Relaxed point defects in In2ZnGeN4 (Pmn21)

Each is one defect in a periodic cell, named by the atoms that it adds and removes. Nearby atoms may have rearranged, and its site needn't be the most stable one. Unless it was free, the lattice is the bulk crystal's, which may come from another functional.

One N vacancy (Ge8In16N31Zn8, charge +3), relaxed in r2SCAN+rVV10:
63
Lattice="6.7227 5.7976 -5.4442 6.7227 -5.7976 -5.4442 -6.7227 5.7976 -5.4442" pbc="T T T"
N 6.718 5.042 -14.319
In 5.006 3.853 -13.614
In 8.397 3.913 -13.584
N 3.41 0.747 -11.585
N 3.367 6.55 -11.591
N 4.95 3.957 -11.466
N 1.771 3.983 -11.44
N 8.494 3.952 -11.443
N 1.776 9.761 -11.439
In 1.732 1.901 -11.283
In 5.067 1.888 -10.883
In 8.417 1.872 -10.892
Ge 3.381 4.826 -10.897
Zn 6.731 4.838 -10.872
In 1.688 7.679 -10.887
N 3.339 -0.905 -9.007
N 10.092 -0.914 -9.012
N 3.394 4.865 -9.03
N 6.702 -0.732 -8.869
N 6.724 5.045 -8.872
N -0.029 5.052 -8.88
N -1.625 1.88 -8.753
N 5.196 1.876 -8.738
N 8.317 1.863 -8.738
N -1.586 7.622 -8.746
N 1.577 7.645 -8.732
In 5.062 -1.893 -8.161
In 8.372 -1.827 -8.203
Zn 10.001 0.913 -8.159
Ge 6.765 0.991 -8.158
In 8.396 3.93 -8.157
Ge -0.009 6.802 -8.161
Zn 3.368 6.753 -8.172
Zn 3.733 0.752 -8.067
In 5.074 3.93 -8.138
In -1.693 3.956 -8.132
In 1.691 4.252 -8.05
Ge -0.366 0.798 -8.04
N -0.016 0.939 -6.275
N 6.73 0.925 -6.299
N 0.01 6.714 -6.304
N 3.353 6.534 -6.158
N 3.353 0.753 -6.145
N 4.934 -1.84 -6.009
N 1.782 3.938 -5.979
N 4.95 3.948 -5.991
N -1.792 3.959 -5.986
In 5.006 -3.911 -5.48
Zn 6.695 -0.907 -5.459
Zn 6.724 4.864 -5.466
Ge 3.351 -0.992 -5.437
In -1.732 1.906 -5.406
In 1.706 1.868 -5.411
In 5.048 1.876 -5.446
Ge -3.374 4.82 -5.431
Ge 3.389 4.827 -5.429
Zn -0.034 4.895 -5.432
N 3.356 -0.922 -3.579
N -1.592 1.845 -3.275
N 1.573 1.856 -3.24
Zn 3.385 0.896 -2.756
Ge -0.025 0.962 -2.739
N -0.028 0.908 -0.852

One N vacancy (Ge8In16N31Zn8, charge -3), loosely relaxed in r2SCAN+rVV10:
63
Lattice="6.7227 5.7976 -5.4442 6.7227 -5.7976 -5.4442 -6.7227 5.7976 -5.4442" pbc="T T T"
N 6.678 5.091 -14.314
In 5.065 3.907 -13.606
In 8.357 3.998 -13.61
N 6.723 0.925 -11.736
N 10.086 0.75 -11.578
N 3.332 6.553 -11.58
N 1.784 3.934 -11.461
N 4.925 3.944 -11.45
N 8.502 3.955 -11.448
N 1.775 9.756 -11.438
In 5.007 1.865 -10.902
In 8.418 1.876 -10.885
Ge 3.345 4.827 -10.877
Zn 0.031 4.859 -10.867
Zn 6.699 4.889 -10.894
In 1.685 7.685 -10.859
In 1.737 1.869 -10.648
N 10.071 -0.973 -9.01
N 3.341 -0.813 -9.011
N 3.367 4.948 -9.027
N 6.728 -0.756 -8.857
N 6.728 5.048 -8.858
N 5.261 1.872 -8.762
N 0.112 4.958 -8.826
N 8.309 1.844 -8.729
N -1.809 1.853 -8.732
N -1.535 7.594 -8.741
N 1.577 7.682 -8.704
Ge -0.079 1.141 -8.253
In 8.38 -1.929 -8.156
In 5.027 -1.836 -8.167
Zn 10.015 0.873 -8.155
Ge 6.762 0.97 -8.153
Zn 3.414 1.116 -8.219
In 1.827 3.582 -8.192
In -1.642 3.915 -8.165
In 5.032 3.935 -8.183
In 8.4 3.922 -8.159
Ge 0.047 6.713 -8.158
Zn 3.348 6.732 -8.156
N 6.765 -4.828 -6.282
N -0.053 0.904 -6.324
N 6.724 0.921 -6.281
N 3.351 0.751 -6.183
N -3.373 6.542 -6.193
N 4.945 -1.831 -6.011
N -1.791 3.958 -5.991
N 1.758 3.964 -5.999
N 4.939 3.964 -6.016
In 1.649 1.87 -5.497
In 5.015 1.883 -5.453
Zn 0.006 4.871 -5.452
In 5.042 -3.917 -5.436
Ge 3.363 -0.973 -5.445
In -1.706 1.87 -5.432
Ge -3.366 4.844 -5.446
Ge 3.344 4.812 -5.436
Zn 6.712 4.917 -5.445
N 3.371 -0.925 -3.58
N 1.578 1.822 -3.336
N -1.587 1.875 -3.265
Zn 3.353 0.927 -2.751
Ge 0.007 0.988 -2.705

One N vacancy (Ge8In16N31Zn8, charge +1), loosely relaxed in r2SCAN+rVV10:
63
Lattice="6.7227 5.7976 -5.4442 6.7227 -5.7976 -5.4442 -6.7227 5.7976 -5.4442" pbc="T T T"
N 6.723 5.031 -14.308
In 5.054 3.92 -13.596
In 8.393 3.92 -13.596
Zn 3.372 6.726 -13.611
N 6.724 0.944 -11.695
N 3.36 0.756 -11.584
N 10.088 0.756 -11.584
N 3.361 6.548 -11.584
N 1.774 3.945 -11.452
N 4.925 3.948 -11.438
N 8.523 3.949 -11.438
N 1.787 9.749 -11.449
In 1.688 1.86 -10.879
In 5.011 1.879 -10.857
In 8.436 1.879 -10.856
Ge 3.351 4.828 -10.876
Zn 6.724 4.875 -10.882
In 1.7 7.681 -10.893
N 3.348 -0.925 -9.021
N 10.099 -0.925 -9.021
N 3.285 4.853 -9.004
N 6.724 5.027 -8.856
N 6.724 -0.755 -8.828
N 5.137 1.847 -8.708
N 8.31 1.847 -8.708
N -1.562 1.868 -8.719
N 1.564 1.867 -8.72
N -1.568 7.606 -8.727
N 1.569 7.606 -8.728
In 5.036 -1.896 -8.194
In 8.411 -1.896 -8.194
Zn 3.353 0.928 -8.166
Ge 0.001 0.967 -8.157
Ge 6.724 0.987 -8.158
In 5.021 3.928 -8.161
In 8.426 3.928 -8.161
In -1.524 3.98 -8.188
In 1.526 3.979 -8.189
Zn 3.373 6.703 -8.164
Ge 0.001 6.808 -8.095
N 6.724 -4.873 -6.303
N 0.001 0.909 -6.295
N 6.724 0.928 -6.278
N 3.364 0.751 -6.139
N 4.952 -1.853 -6.008
N -1.764 3.97 -6.02
N 1.768 3.969 -6.02
N 4.938 3.952 -6.005
Zn 6.724 -0.977 -5.725
In -1.685 1.885 -5.47
In 1.688 1.884 -5.469
Ge -3.356 4.822 -5.451
Ge 3.359 4.822 -5.451
Zn 6.724 4.876 -5.455
In 5.037 -3.938 -5.434
Ge 3.375 -0.97 -5.431
In 5.025 1.883 -5.448
Zn 0.002 4.88 -5.408
N 3.439 -0.944 -3.559
N -1.583 1.829 -3.303
N 1.586 1.829 -3.303
Zn 3.351 0.906 -2.72
Ge 0.001 0.969 -2.727

One N vacancy (Ge8In16N31Zn8, charge -1), loosely relaxed in r2SCAN+rVV10:
63
Lattice="6.7227 5.7976 -5.4442 6.7227 -5.7976 -5.4442 -6.7227 5.7976 -5.4442" pbc="T T T"
N 6.721 5.022 -14.345
In 5.056 3.92 -13.639
In 8.387 3.921 -13.641
Zn 3.387 6.734 -13.621
N 6.722 0.943 -11.744
N 3.477 6.59 -11.573
N 1.806 3.993 -11.456
N 4.979 3.977 -11.461
N 8.465 3.978 -11.463
N 1.798 9.745 -11.44
In 1.704 1.885 -10.914
In 5.028 1.875 -10.878
In 8.416 1.876 -10.879
Ge 3.39 4.848 -10.886
In 1.745 7.665 -10.893
Zn 6.722 4.788 -10.816
N 3.367 -0.918 -9.017
N 10.076 -0.918 -9.016
N 3.365 4.876 -9.023
N 6.722 -0.732 -8.874
N -0.001 5.047 -8.862
N 1.582 1.847 -8.774
N -1.594 1.851 -8.783
N 6.721 5.049 -8.836
N 5.14 1.851 -8.719
N 8.301 1.852 -8.72
N -1.583 7.635 -8.737
N 1.581 7.635 -8.738
In 5.057 -1.87 -8.174
In 8.387 -1.868 -8.17
Zn 3.331 0.935 -8.176
Ge 6.721 0.986 -8.153
In -1.674 3.907 -8.179
In 1.671 3.905 -8.176
Zn 3.359 6.716 -8.172
Ge -0.001 6.775 -8.17
Ge -0.01 0.964 -8.139
In 5.04 3.927 -8.141
In 8.403 3.927 -8.142
N 6.721 -4.875 -6.28
N 6.722 0.949 -6.28
N 3.245 0.794 -6.128
N -3.336 6.531 -6.144
N 3.332 6.53 -6.148
N 4.915 -1.803 -6.016
N -1.762 3.919 -6.015
N 1.762 3.92 -6.012
N 4.923 3.947 -5.996
In 5.013 -3.911 -5.476
Zn -0.001 4.88 -5.463
Zn 6.721 4.871 -5.464
Ge 3.332 -0.948 -5.444
Zn 6.721 -0.91 -5.445
In -1.456 1.819 -5.437
In 1.462 1.822 -5.427
In 4.977 1.867 -5.449
Ge -3.333 4.8 -5.438
Ge 3.332 4.801 -5.438
N 3.354 -0.92 -3.58
N -1.598 1.847 -3.232
N 1.599 1.848 -3.224
Zn 3.363 0.918 -2.724
Ge 0 0.996 -2.694

One N vacancy (Ge8In16N31Zn8, charge +2, atomic moments summing to 0.6 μB), relaxed in r2SCAN+rVV10:
63
Lattice="6.7227 5.7976 -5.4442 6.7227 -5.7976 -5.4442 -6.7227 5.7976 -5.4442" pbc="T T T"
N 6.731 5.07 -14.327
In 5.034 3.899 -13.621
In 8.391 3.919 -13.591
N 6.727 0.917 -11.742
N 3.352 0.777 -11.551
N 3.363 6.553 -11.591
N 4.952 3.97 -11.468
N 1.774 3.973 -11.431
N 8.495 3.959 -11.443
N 1.778 9.763 -11.443
In 1.683 1.906 -10.947
In 5.054 1.893 -10.907
In 8.409 1.877 -10.89
Ge 3.377 4.83 -10.89
Zn 6.728 4.864 -10.882
In 1.688 7.684 -10.89
N 3.348 -0.911 -9.005
N 10.079 -0.931 -9.029
N 3.365 4.852 -9.022
N 6.724 -0.749 -8.868
N -0.015 5.036 -8.875
N 6.724 5.055 -8.865
N 5.2 1.872 -8.753
N -1.65 1.875 -8.748
N 8.321 1.862 -8.733
N -1.571 7.63 -8.72
N 1.58 7.648 -8.735
In 5.068 -1.9 -8.169
In 8.385 -1.872 -8.164
Zn 10.024 0.898 -8.167
Ge 6.764 0.981 -8.165
In 8.394 3.934 -8.161
In 1.663 3.964 -8.18
Zn 3.344 6.713 -8.168
Ge 0.014 6.774 -8.157
Zn 3.701 0.777 -8.081
Ge -0.212 0.919 -8.12
In 5.069 3.933 -8.149
In -1.7 3.96 -8.149
N 6.711 -4.858 -6.281
N -0.01 0.943 -6.301
N 6.723 0.932 -6.302
N 3.344 6.539 -6.153
N 3.359 0.762 -6.148
N 4.928 -1.835 -6.012
N 1.778 3.929 -6.04
N -1.795 3.967 -5.995
N 4.945 3.952 -5.999
In 4.995 -3.912 -5.479
Zn 6.696 -0.9 -5.457
Ge 3.361 4.816 -5.456
Zn -0.003 4.882 -5.452
Zn 6.719 4.877 -5.471
Ge 3.351 -0.977 -5.435
In -1.718 1.901 -5.423
In 1.698 1.875 -5.422
In 5.044 1.883 -5.425
Ge -3.373 4.83 -5.432
N 3.349 -0.894 -3.573
N -1.588 1.832 -3.277
N 1.576 1.853 -3.279
Zn 3.353 0.933 -2.715
Ge 0.002 0.979 -2.717

One Zn vacancy (Ge8In16N32Zn7, charge -2), relaxed in r2SCAN+rVV10:
63
Lattice="6.7227 5.7976 -5.4442 6.7227 -5.7976 -5.4442 -6.7227 5.7976 -5.4442" pbc="T T T"
N 6.725 5.056 -14.309
In 5.048 3.925 -13.618
In 8.402 3.925 -13.619
N 6.725 0.952 -11.707
N 3.391 6.541 -11.585
N 1.98 3.85 -11.478
N 5.027 3.973 -11.46
N 8.425 3.973 -11.461
N 1.798 9.711 -11.415
In 1.694 1.875 -10.884
In 5.014 1.895 -10.915
In 8.436 1.895 -10.915
Ge 3.424 4.799 -10.895
Zn 6.726 4.899 -10.869
In 1.669 7.579 -10.868
N 3.38 -0.93 -9.021
N 10.072 -0.93 -9.021
N 3.407 4.879 -9.021
N 6.725 -0.737 -8.887
N 5.124 1.851 -8.769
N 8.326 1.851 -8.769
N 6.725 5.04 -8.833
N 0.002 5.074 -8.819
N -1.578 1.842 -8.724
N 1.583 1.842 -8.724
N -1.583 7.645 -8.706
N 1.587 7.645 -8.707
Zn 3.365 0.916 -8.17
Zn 10.085 0.916 -8.17
Ge 0.002 0.986 -8.153
Ge 6.725 1.007 -8.184
In -1.649 3.955 -8.249
In 1.654 3.955 -8.249
Zn 3.385 6.721 -8.171
In 5.079 -1.84 -8.092
In 8.372 -1.839 -8.093
In 5.056 3.9 -8.126
In 8.394 3.899 -8.125
Ge 0.002 6.759 -8.136
N 6.725 1.051 -6.375
N 6.725 -4.887 -6.293
N 0.002 0.947 -6.286
N 3.336 0.743 -6.141
N -3.364 6.525 -6.148
N 3.369 6.525 -6.149
N 4.749 -1.948 -6.033
N 4.931 3.913 -5.971
N -1.777 3.956 -6.049
N 1.783 3.955 -6.049
Ge 3.305 -0.999 -5.451
Zn 0.003 4.882 -5.471
In 5.034 -3.923 -5.44
In 5.058 1.781 -5.423
In -1.691 1.907 -5.446
In 1.696 1.907 -5.446
Ge -3.346 4.804 -5.442
Ge 3.352 4.804 -5.443
Zn 6.726 4.853 -5.448
N 3.32 -0.919 -3.576
N -1.563 1.869 -3.289
N 1.567 1.869 -3.289
Zn 3.342 0.922 -2.727
Ge 0.002 0.983 -2.717

One Zn vacancy (Ge8In16N32Zn7, charge -1, atomic moments summing to 0.7 μB), loosely relaxed in r2SCAN+rVV10:
63
Lattice="6.7227 5.7976 -5.4442 6.7227 -5.7976 -5.4442 -6.7227 5.7976 -5.4442" pbc="T T T"
N 6.725 5.063 -14.31
In 5.056 3.923 -13.633
In 8.396 3.923 -13.633
N 6.725 0.943 -11.719
N 3.389 6.553 -11.582
N 2.048 3.817 -11.512
N 5.017 3.961 -11.467
N 8.432 3.961 -11.467
N 1.795 9.716 -11.416
In 1.693 1.844 -10.866
In 5.026 1.88 -10.908
In 8.425 1.881 -10.909
Ge 3.448 4.834 -10.872
Zn 6.724 4.907 -10.867
In 1.659 7.589 -10.868
N 3.373 -0.923 -9.019
N 10.078 -0.923 -9.018
N 3.404 4.878 -9.01
N 6.725 -0.734 -8.884
N 0.003 5.069 -8.855
N 5.128 1.849 -8.766
N 8.324 1.849 -8.767
N 6.725 5.043 -8.84
N -1.578 1.849 -8.717
N 1.583 1.849 -8.717
N -1.583 7.643 -8.706
N 1.587 7.643 -8.706
Zn 3.367 0.923 -8.168
Zn 10.084 0.923 -8.168
Ge 6.726 1.01 -8.174
In -1.646 3.959 -8.231
In 1.65 3.959 -8.229
Zn 3.383 6.725 -8.17
In 5.076 -1.838 -8.131
In 8.374 -1.839 -8.134
Ge 0.002 0.989 -8.148
In 5.06 3.896 -8.121
In 8.391 3.896 -8.122
Ge 0.003 6.752 -8.149
N 6.727 1.017 -6.363
N 6.725 -4.883 -6.294
N 0.002 0.944 -6.281
N 4.68 -1.982 -6.066
N 3.339 0.754 -6.138
N -3.361 6.532 -6.149
N 3.365 6.53 -6.149
N 4.933 3.917 -5.97
N -1.777 3.966 -6.04
N 1.782 3.964 -6.039
Zn 0.003 4.883 -5.471
In 5.033 -3.954 -5.422
Ge 3.28 -0.965 -5.428
In 5.069 1.788 -5.423
In -1.69 1.916 -5.446
In 1.696 1.914 -5.446
Ge -3.351 4.807 -5.442
Ge 3.357 4.806 -5.441
Zn 6.725 4.852 -5.449
N 3.323 -0.919 -3.566
N -1.565 1.869 -3.285
N 1.57 1.869 -3.285
Zn 3.344 0.926 -2.727
Ge 0.002 0.984 -2.72

One Ge vacancy (Ge7In16N32Zn8, charge -4), loosely relaxed in r2SCAN+rVV10:
63
Lattice="6.7227 5.7976 -5.4442 6.7227 -5.7976 -5.4442 -6.7227 5.7976 -5.4442" pbc="T T T"
N 6.723 4.961 -14.513
In 5.135 4.095 -13.591
In 8.313 4.096 -13.591
N 6.725 0.939 -11.718
N 3.296 6.54 -11.582
N 1.76 3.923 -11.452
N 1.851 9.714 -11.509
N 4.902 3.941 -11.429
N 8.548 3.941 -11.43
In 4.991 1.868 -10.911
In 8.459 1.869 -10.911
Ge 3.323 4.821 -10.876
Zn 6.724 4.88 -10.821
In 1.696 7.7 -10.812
In 1.643 1.814 -10.723
N 3.394 -0.949 -9.018
N 10.054 -0.949 -9.018
N 3.363 4.952 -9.021
N 0.002 5.097 -8.866
N 6.724 -0.767 -8.822
N 5.194 1.833 -8.763
N 8.254 1.833 -8.764
N 6.725 4.989 -8.779
N -1.899 1.967 -8.692
N 1.901 1.965 -8.692
N -1.592 7.692 -8.663
N 1.596 7.692 -8.662
In 5.05 -1.935 -8.16
In 8.399 -1.935 -8.161
Zn 3.438 0.922 -8.169
Zn 10.01 0.922 -8.169
In -1.664 3.929 -8.174
In 1.668 3.929 -8.174
In 4.997 3.89 -8.202
In 8.452 3.89 -8.202
Zn 3.395 6.765 -8.166
Ge 6.724 0.972 -8.15
Ge 0.003 6.82 -8.143
N 0.001 0.786 -6.251
N 6.725 0.962 -6.272
N 3.431 0.742 -6.137
N 4.876 3.917 -6.065
N -3.392 6.532 -6.147
N 3.397 6.532 -6.147
N 4.967 -1.874 -6.007
N -1.749 3.969 -5.996
N 1.753 3.968 -5.996
In -1.63 1.819 -5.619
In 1.634 1.818 -5.619
Zn 6.725 -0.917 -5.458
Zn 6.725 4.832 -5.534
Ge 3.403 -0.977 -5.431
In 5.03 1.903 -5.368
Ge -3.336 4.807 -5.44
Ge 3.34 4.807 -5.441
Zn 0.003 4.876 -5.419
In 5.083 -3.984 -5.278
N 3.364 -0.844 -3.576
N -1.571 1.835 -3.355
N 1.574 1.835 -3.355
Ge 0.002 0.976 -2.756
Zn 3.331 0.969 -2.722
N 0.002 0.933 -0.883

One Ge vacancy (Ge7In16N32Zn8, charge -3, atomic moments summing to 0.7 μB), loosely relaxed in r2SCAN+rVV10:
63
Lattice="6.7227 5.7976 -5.4442 6.7227 -5.7976 -5.4442 -6.7227 5.7976 -5.4442" pbc="T T T"
N 6.725 4.814 -14.503
In 5.049 4.049 -13.544
In 8.401 4.048 -13.544
N 6.725 0.948 -11.715
N 3.31 6.539 -11.579
N 1.757 3.949 -11.469
N 1.813 9.738 -11.478
N 4.899 3.939 -11.41
N 8.551 3.939 -11.409
In 4.992 1.861 -10.882
In 8.457 1.861 -10.882
Ge 3.316 4.824 -10.862
In 1.669 1.852 -10.778
Zn 6.724 4.875 -10.811
In 1.701 7.696 -10.833
N 3.398 -0.936 -9.023
N 10.052 -0.936 -9.024
N 3.348 4.943 -9.006
N 0.002 5.096 -8.857
N 6.724 -0.749 -8.847
N 6.724 4.998 -8.775
N 5.188 1.841 -8.738
N 8.261 1.842 -8.738
N -1.872 1.928 -8.739
N 1.875 1.927 -8.74
N -1.579 7.709 -8.679
N 1.582 7.708 -8.679
In 5.067 -1.918 -8.174
In 8.382 -1.917 -8.175
Zn 3.422 0.933 -8.171
Zn 10.027 0.933 -8.17
In -1.653 3.89 -8.181
In 1.656 3.888 -8.182
In 4.998 3.904 -8.188
In 8.451 3.904 -8.189
Zn 3.389 6.765 -8.174
Ge 6.724 0.978 -8.14
Ge 0.002 6.818 -8.139
N 6.725 -4.839 -6.327
N 0.002 0.768 -6.257
N 6.725 0.962 -6.265
N -3.378 6.531 -6.161
N 3.383 6.532 -6.16
N 3.416 0.743 -6.136
N 4.971 -1.849 -6.024
N 4.915 3.941 -6.033
N -1.759 3.958 -6.002
N 1.763 3.957 -6.002
In -1.627 1.814 -5.6
In 1.63 1.814 -5.6
Zn 6.725 4.896 -5.565
Zn 6.725 -0.91 -5.45
Ge 3.411 -0.973 -5.419
In 5.026 1.898 -5.388
Ge -3.338 4.812 -5.447
Ge 3.343 4.812 -5.448
Zn 0.002 4.873 -5.439
In 5.058 -3.946 -5.333
N 3.378 -0.854 -3.563
N -1.574 1.84 -3.344
N 1.577 1.84 -3.343
Ge 0.002 0.982 -2.756
Zn 3.338 0.968 -2.73

One In vacancy (Ge8In15N32Zn8, charge -3), loosely relaxed in r2SCAN+rVV10:
63
Lattice="6.7227 5.7976 -5.4442 6.7227 -5.7976 -5.4442 -6.7227 5.7976 -5.4442" pbc="T T T"
N 6.722 5.044 -14.311
In 5.045 3.935 -13.616
In 8.4 3.931 -13.629
N 6.687 0.98 -11.713
N 3.382 6.588 -11.597
N 10.111 0.791 -11.54
N 4.921 3.953 -11.46
N 8.511 3.953 -11.471
N 1.759 4.045 -11.399
N 1.803 9.704 -11.435
In 4.864 1.868 -10.91
In 8.412 1.885 -10.888
Ge 3.331 4.835 -10.906
Zn 6.705 4.847 -10.886
In 1.693 7.643 -10.878
Zn 0.084 10.769 -10.901
N 3.38 -0.95 -9.033
N 10.049 -0.948 -9.009
N 3.386 4.914 -9.024
N 6.758 -0.767 -8.854
N 6.727 5.018 -8.878
N -0.029 5.074 -8.865
N -1.565 1.841 -8.738
N 5.145 1.848 -8.745
N 8.302 1.846 -8.731
N 1.572 7.636 -8.713
N -1.587 7.657 -8.731
N 1.616 1.83 -8.426
In 1.666 3.887 -8.325
In 5.072 -1.879 -8.174
Zn 3.348 0.911 -8.217
Zn 10.094 0.908 -8.184
Ge 0.028 0.985 -8.15
Ge 6.72 0.972 -8.178
In 5.048 3.927 -8.151
In -1.668 3.915 -8.146
In 8.388 3.918 -8.139
Zn 3.381 6.722 -8.127
Ge -0.023 6.785 -8.135
In 8.4 -1.975 -8.045
N -0.055 0.862 -6.271
N 6.701 0.966 -6.309
N -3.377 6.493 -6.213
N 3.385 0.73 -6.138
N 1.778 4.018 -6.085
N 4.945 -1.843 -6.015
N -1.749 3.932 -5.994
N 4.927 3.96 -5.993
In 1.674 1.909 -5.606
In 5.179 -3.927 -5.464
Zn 6.738 -0.917 -5.465
Ge -3.356 4.855 -5.471
Zn 0.02 4.899 -5.454
Ge 3.37 -0.987 -5.44
In -1.682 1.874 -5.416
In 5.013 1.888 -5.434
Ge 3.341 4.837 -5.44
N 3.358 -0.96 -3.578
N 1.559 1.835 -3.415
N -1.581 1.844 -3.277
Zn 3.283 0.917 -2.711
Ge 0.024 0.965 -2.701
N 0.042 0.901 -0.896

One In vacancy (Ge8In15N32Zn8, charge -2, atomic moments summing to 0.7 μB), loosely relaxed in r2SCAN+rVV10:
63
Lattice="6.7227 5.7976 -5.4442 6.7227 -5.7976 -5.4442 -6.7227 5.7976 -5.4442" pbc="T T T"
N 6.721 5.044 -14.307
In 5.043 3.94 -13.609
In 8.391 3.93 -13.613
N 6.665 0.977 -11.709
N 3.379 6.593 -11.594
N 10.14 0.8 -11.545
N 4.919 3.959 -11.455
N 8.51 3.951 -11.459
N 1.76 4.028 -11.406
N 1.784 9.695 -11.438
In 4.868 1.892 -10.898
In 8.415 1.88 -10.893
Ge 3.323 4.838 -10.907
Zn 6.706 4.853 -10.885
In 1.684 7.631 -10.87
Zn 0.061 10.715 -10.889
N 3.371 -0.95 -9.027
N 10.057 -0.939 -9.013
N 3.383 4.918 -9.027
N 6.751 -0.765 -8.858
N 6.729 5.017 -8.871
N -0.028 5.075 -8.866
N -1.56 1.842 -8.735
N 5.137 1.844 -8.746
N 8.301 1.839 -8.738
N 1.568 7.637 -8.703
N -1.596 7.656 -8.723
N 1.618 1.829 -8.427
In 1.667 3.89 -8.323
In 5.072 -1.87 -8.164
Zn 3.348 0.911 -8.202
Zn 10.093 0.913 -8.18
Ge 6.718 0.972 -8.179
In -1.662 3.912 -8.156
In 5.04 3.924 -8.161
In 8.403 -1.948 -8.058
Ge 0.03 0.983 -8.144
In 8.388 3.903 -8.148
Zn 3.379 6.722 -8.133
Ge -0.028 6.783 -8.136
N -0.058 0.875 -6.262
N 6.698 0.963 -6.311
N -3.375 6.468 -6.244
N 3.387 0.73 -6.132
N 1.786 4.03 -6.084
N 4.949 -1.843 -6.01
N -1.765 3.958 -5.996
N 4.938 3.967 -5.998
In 1.68 1.918 -5.621
Zn 6.745 -0.914 -5.467
In 5.19 -3.909 -5.449
Ge 3.37 -0.987 -5.434
In -1.688 1.881 -5.412
In 5.016 1.888 -5.435
Ge -3.383 4.809 -5.449
Ge 3.352 4.843 -5.439
Zn 0.024 4.901 -5.449
N 3.358 -0.958 -3.57
N 1.574 1.848 -3.416
N -1.565 1.847 -3.261
Zn 3.288 0.926 -2.762
Ge 0.048 0.969 -2.744
N 0.057 0.861 -0.906

One interstitial N atom (Ge8In16N33Zn8, charge +1, atomic moments summing to 1.5 μB), loosely relaxed in r2SCAN+rVV10:
65
Lattice="6.7227 5.7976 -5.4442 6.7227 -5.7976 -5.4442 -6.7227 5.7976 -5.4442" pbc="T T T"
N 6.685 4.99 -14.316
In 5.026 3.867 -13.587
In 8.407 3.951 -13.599
N 6.745 0.94 -11.739
N 3.386 6.567 -11.593
N 1.812 3.988 -11.488
N 8.534 3.965 -11.451
N 4.962 3.957 -11.442
N 1.802 9.768 -11.439
In 1.71 1.9 -11.186
In 5.06 1.886 -10.869
In 8.441 1.886 -10.895
Ge 3.391 4.844 -10.897
Zn 0.036 4.886 -10.897
Zn 6.749 4.875 -10.9
In 1.725 7.69 -10.873
N 3.39 -0.921 -9.01
N 10.114 -0.914 -9.007
N 1.172 1.814 -9.048
N 3.443 4.964 -9.038
N 6.735 -0.731 -8.857
N 6.748 5.034 -8.894
N 0.016 5.069 -8.866
N -1.693 1.837 -8.743
N 5.255 1.866 -8.729
N 8.343 1.861 -8.739
N -1.575 7.627 -8.734
N 1.594 7.665 -8.719
N 2.238 2.138 -8.399
In 5.095 -1.883 -8.153
In 8.404 -1.861 -8.226
Zn 10.035 0.924 -8.161
In -1.636 3.914 -8.159
In 5.076 3.931 -8.171
In 8.414 3.928 -8.156
Ge 0.005 6.809 -8.156
Zn 3.418 6.801 -8.184
Zn 3.71 0.798 -8.075
Ge -0.245 0.865 -8.149
Ge 6.801 0.99 -8.15
In 1.759 4.269 -8.037
N 0.012 0.937 -6.329
N 6.769 0.934 -6.286
N 3.378 6.549 -6.163
N -3.315 6.552 -6.155
N 3.425 0.732 -6.1
N 4.98 -1.848 -5.998
N -1.76 3.971 -6.005
N 4.955 3.952 -6.016
N 1.789 3.993 -5.936
In 5.045 -3.924 -5.463
In -1.68 1.9 -5.45
In 1.735 1.879 -5.497
Zn 6.738 4.873 -5.462
Ge 3.397 -0.995 -5.417
In 5.086 1.889 -5.436
Ge -3.342 4.832 -5.437
Ge 3.405 4.839 -5.417
Zn -0.015 4.909 -5.422
N 3.393 -0.948 -3.56
N 1.6 1.837 -3.306
N -1.547 1.869 -3.313
Zn 3.392 0.892 -2.766
Ge 0.006 0.96 -2.771
N -0.019 0.898 -0.906

One interstitial N atom (Ge8In16N33Zn8, charge +3), loosely relaxed in r2SCAN+rVV10:
65
Lattice="6.7227 5.7976 -5.4442 6.7227 -5.7976 -5.4442 -6.7227 5.7976 -5.4442" pbc="T T T"
N 6.656 4.998 -14.331
In 4.961 3.832 -13.604
In 8.366 3.916 -13.603
N 3.33 6.548 -11.605
In 1.701 1.898 -11.459
N 4.911 3.941 -11.463
N 8.466 3.941 -11.465
N 1.746 3.987 -11.512
N 1.746 9.749 -11.445
In 5.025 1.87 -10.887
In 8.385 1.867 -10.909
Ge 3.337 4.821 -10.919
Zn 6.699 4.823 -10.889
In 1.657 7.67 -10.889
N 3.382 4.905 -9.054
N 3.333 -0.941 -9.022
N 10.081 -0.904 -9.016
N 1.311 1.819 -9.038
N 6.662 -0.732 -8.886
N 6.697 5.013 -8.897
N -0.065 5.074 -8.901
N -1.699 1.854 -8.759
N 8.293 1.854 -8.758
N -1.641 7.625 -8.776
N 5.195 1.857 -8.749
N 1.539 7.638 -8.735
N 2.236 2.122 -8.441
In 8.344 -1.82 -8.271
In 5.049 -1.916 -8.164
Zn 9.959 0.921 -8.165
Ge 6.755 0.984 -8.168
In -1.701 3.936 -8.158
In 5.033 3.913 -8.171
In 8.366 3.913 -8.162
Ge -0.073 6.821 -8.186
Zn 3.376 6.797 -8.194
Zn 3.793 0.687 -8.053
Ge -0.461 0.748 -8.05
In 1.682 4.483 -7.97
N -0.052 0.919 -6.298
N 6.704 0.917 -6.31
N -0.024 6.711 -6.328
N -3.333 6.524 -6.179
N 3.319 6.52 -6.179
N 3.343 0.72 -6.135
N 4.918 -1.865 -6.015
N 4.918 3.942 -6.024
N -1.82 3.952 -6.015
N 1.749 3.952 -5.946
In 4.988 -3.935 -5.482
Zn 6.69 -0.925 -5.48
In 1.676 1.853 -5.452
In 5.026 1.88 -5.472
Ge -3.401 4.811 -5.45
Zn 6.697 4.856 -5.488
Ge 3.328 -1.024 -5.444
In -1.761 1.901 -5.441
Ge 3.38 4.821 -5.422
Zn -0.101 4.896 -5.436
N 3.331 -0.962 -3.592
N -1.612 1.843 -3.316
N 1.54 1.838 -3.266
Ge -0.069 0.931 -2.781
Zn 3.37 0.86 -2.805
N -0.074 0.883 -0.902
